Relaxed surfaces of YNi4Si (Cmmm)

Miller indices refer to the conventional cell with roughly a = 5.0 Å, b = 8.1 Å, c = 3.9 Å. A slab's termination, or an adsorbate's site, needn't be the most stable one. Unless it was free, the lattice is the bulk crystal's, which may come from another functional.

A (010) slab (8 Ni, 2 Si and 2 Y atoms), relaxed in RPBE with the first 6 atoms held:
12
Lattice="3.9817 0 0 0 5.1281 0 0 0 22.2524" pbc="T T F"
Ni 0 0 6.624
Ni 1.991 1.219 7.352
Ni 1.991 3.909 7.352
Ni 0 2.564 7.729
Y 0 0 9.226
Si 1.991 2.564 9.226
Ni 0 2.564 10.479
Ni 1.991 1.307 11.297
Ni 1.991 3.821 11.297
Ni 0 0 12.106
Y 0 2.564 13.213
Si 1.991 0 13.28

A (010) slab (8 Ni, 2 Si and 2 Y atoms), relaxed in RPBE with the first 6 atoms held:
12
Lattice="3.9817 0 0 0 5.1281 0 0 0 22.2524" pbc="T T F"
Si 1.991 0 6.459
Y 0 2.564 6.522
Ni 0 0 7.639
Ni 1.991 1.282 8.463
Ni 1.991 3.846 8.463
Ni 0 2.564 9.226
Y 0 0 10.483
Si 1.991 2.564 10.519
Ni 0 2.564 12.011
Ni 1.991 1.217 12.384
Ni 1.991 3.911 12.384
Ni 0 0 13.097

A (010) slab with S added as an adsorbate (16 Ni, 1 S, 4 Si and 4 Y atoms), relaxed in RPBE with the first 12 atoms held:
25
Lattice="3.9817 5.1281 0 -3.9817 5.1281 0 0 0 22.2524" pbc="T T F"
Ni 0 0 6.624
Ni 0 5.128 6.624
Ni -1.991 3.909 7.352
Ni 1.991 3.909 7.352
Ni -1.991 6.347 7.352
Ni 1.991 6.347 7.352
Ni 0 2.564 7.729
Ni 0 7.692 7.729
Y 0 0 9.226
Si -1.991 2.564 9.226
Si 1.991 2.564 9.226
Y 0 5.128 9.226
Ni 0.007 2.553 10.5
Ni -0.007 7.681 10.5
Ni -1.991 3.835 11.243
Ni 1.991 3.797 11.314
Ni -1.991 6.407 11.284
Ni 1.991 6.454 11.269
Ni -3.957 5.138 12.108
Ni -0.025 5.138 12.108
Si 1.991 5.186 13.191
Y 0.046 2.556 13.327
Si -1.991 5.043 13.322
Y -0.046 7.685 13.327
S -1.991 6.621 14.942

A (010) slab with S added as an adsorbate (16 Ni, 1 S, 4 Si and 4 Y atoms), relaxed in RPBE with the first 12 atoms held:
25
Lattice="3.9817 5.1281 0 -3.9817 5.1281 0 0 0 22.2524" pbc="T T F"
Y 0 2.564 6.522
Si -1.991 5.128 6.459
Si 1.991 5.128 6.459
Y 0 7.692 6.522
Ni 0 0 7.639
Ni 0 5.128 7.639
Ni -1.991 3.846 8.463
Ni 1.991 3.846 8.463
Ni -1.991 6.41 8.463
Ni 1.991 6.41 8.463
Ni 0 2.564 9.226
Ni 0 7.692 9.226
Si 1.991 2.578 10.507
Y -3.978 5.128 10.506
Y -0.004 5.128 10.506
Si 1.991 7.678 10.507
Ni 0 2.564 11.934
Ni 0 7.692 11.934
Ni 1.991 3.93 12.413
Ni 1.991 6.326 12.413
Ni -1.991 3.789 12.485
Ni -1.991 6.467 12.485
Ni 0.005 5.128 13.217
Ni 3.976 5.128 13.217
S -1.991 5.128 14.224
